Relaxed crystal structures

Rb2AgTaTe4 (Fddd), relaxed in r2SCAN+rVV10:
{"group": "Fddd", "origin": 2, "cell": {"a": 6.278, "b": 14.6, "c": 26.43}, "sites": [["Rb", "16g", 0.125, 0.125, 0.3066], ["Ag", "8a", 0.125, 0.125, 0.125], ["Ta", "8b", 0.125, 0.125, 0.625], ["Te", "32h", 0.1063, 0.2694, 0.8162]]}
